Relaxed surfaces of SrWNO2 (Pmma)

Miller indices refer to the conventional cell with roughly a = 5.7 Å, b = 4.0 Å, c = 5.7 Å. A slab's termination, or an adsorbate's site, needn't be the most stable one. Unless it was free, the lattice is the bulk crystal's, which may come from another functional.

A (001) slab (6 N, 12 O, 6 Sr and 6 W atoms), relaxed in r2SCAN with the first 13 atoms held:
30
Lattice="3.9477 0 0 0 5.6279 0 0 0 32.2266" pbc="T T F"
W 0 1.407 13.215
O 1.974 1.407 13.356
Sr 1.974 4.221 13.43
O 0 0 14.752
O 0 2.814 14.752
Sr 1.974 1.407 16.074
O 1.974 4.221 16.148
W 0 4.221 16.29
N 0 0 17.58
N 0 2.814 17.58
W 0 1.407 18.871
O 1.974 1.407 19.012
Sr 1.974 4.221 19.086
O 1.974 1.407 7.516
Sr 1.974 4.221 7.796
O 0 2.954 9.203
O 0 5.488 9.203
Sr 1.974 1.407 9.806
W 0 4.221 10.587
O 1.974 4.221 10.599
N 0 0.002 12.005
N 0 2.812 12.005
O 0 2.815 20.414
O 0 5.627 20.414
Sr 1.974 1.407 21.703
O 1.974 4.221 21.793
W 0 4.221 21.914
N 0 0.024 23.25
N 0 2.79 23.25
W 0 1.407 24.357

A (011) slab (8 N, 16 O, 8 Sr and 8 W atoms), relaxed in r2SCAN with the first 12 atoms held:
40
Lattice="5.6279 0 0 0 6.8974 0 0 0 28.3486" pbc="T T F"
N 0 4.638 12.556
N 2.814 4.638 12.556
Sr 1.407 2.274 13.313
W 1.407 5.696 13.294
O 4.221 2.334 13.355
O 0 0.06 14.174
O 2.814 0.06 14.174
O 1.407 4.682 14.994
Sr 4.221 4.743 15.036
W 4.221 1.32 15.054
N 0 2.378 15.793
N 2.814 2.378 15.793
O 4.222 4.665 7.305
Sr 4.219 2.389 8.597
O 1.406 2.525 8.693
W 4.221 5.807 8.686
N 0 0.028 9.177
N 2.812 0.029 9.174
W 1.407 1.121 9.936
O 4.222 4.564 10.091
Sr 1.407 4.53 10.227
O 2.829 2.279 10.952
O 5.614 2.278 10.954
O 1.408 0.021 11.667
Sr 4.221 0.144 11.857
W 4.221 3.554 11.85
W 1.407 3.463 16.498
Sr 1.407 6.872 16.492
O 4.222 0.098 16.681
O 0.015 4.738 17.396
O 2.8 4.738 17.394
Sr 4.221 2.486 18.122
O 1.408 2.452 18.258
W 4.221 5.895 18.412
N 2.814 0.091 19.172
N 5.626 0.09 19.175
W 1.407 1.21 19.663
O 4.22 4.492 19.656
Sr 1.405 4.628 19.752
O 1.408 2.352 21.044

A (101) slab (6 N, 12 O, 6 Sr and 6 W atoms), relaxed in r2SCAN with the first 10 atoms held:
30
Lattice="3.9477 0 0 0 7.9789 0 0 0 25.5253" pbc="T T F"
W 0 0.078 11.689
N 0 1.985 11.776
O 1.974 3.992 11.764
O 0 5.974 11.776
O 1.974 7.956 11.789
W 0 3.892 11.864
Sr 1.974 6.029 13.707
Sr 1.974 1.91 13.836
N 0 3.97 13.771
O 0 7.959 13.771
O 1.974 0.026 7.795
O 0 2.02 7.805
O 1.974 3.984 7.837
N 0 5.967 7.762
W 0 4.095 7.883
W 0 7.939 7.924
Sr 1.974 2.011 9.647
O 0 4 9.775
Sr 1.974 5.984 9.814
N 0 7.967 9.76
W 0 4.064 15.669
O 1.974 0.005 15.761
O 0 1.97 15.773
O 1.974 3.951 15.772
N 0 5.957 15.8
W 0 7.886 15.993
Sr 1.974 2.073 17.56
Sr 1.974 5.818 17.633
O 0 3.913 17.759
N 0 7.955 17.793

A (010) slab (6 N, 12 O, 6 Sr and 6 W atoms), relaxed in r2SCAN with the first 10 atoms held:
30
Lattice="5.6279 0 0 0 5.6559 0 0 0 25.2692" pbc="T T F"
O 1.407 1.432 11.648
Sr 4.221 1.506 11.648
Sr 1.407 4.15 11.648
O 4.221 4.224 11.648
N 0 0 13.622
N 2.814 0 13.622
W 1.407 1.291 13.622
O 0 2.828 13.622
O 2.814 2.828 13.622
W 4.221 4.365 13.622
O 1.407 1.547 7.704
O 4.221 4.109 7.704
Sr 4.221 1.545 7.945
Sr 1.407 4.111 7.945
N 0 0 9.65
N 2.814 0 9.65
W 1.407 1.285 9.659
O 0 2.828 9.709
O 2.814 2.828 9.709
W 4.221 4.371 9.659
O 1.407 1.387 15.597
O 4.221 4.269 15.597
Sr 4.221 1.498 15.679
Sr 1.407 4.158 15.679
W 1.407 1.301 17.474
O 0 2.828 17.512
O 2.814 2.828 17.512
W 4.221 4.354 17.474
N 0 0 17.57
N 2.814 0 17.57
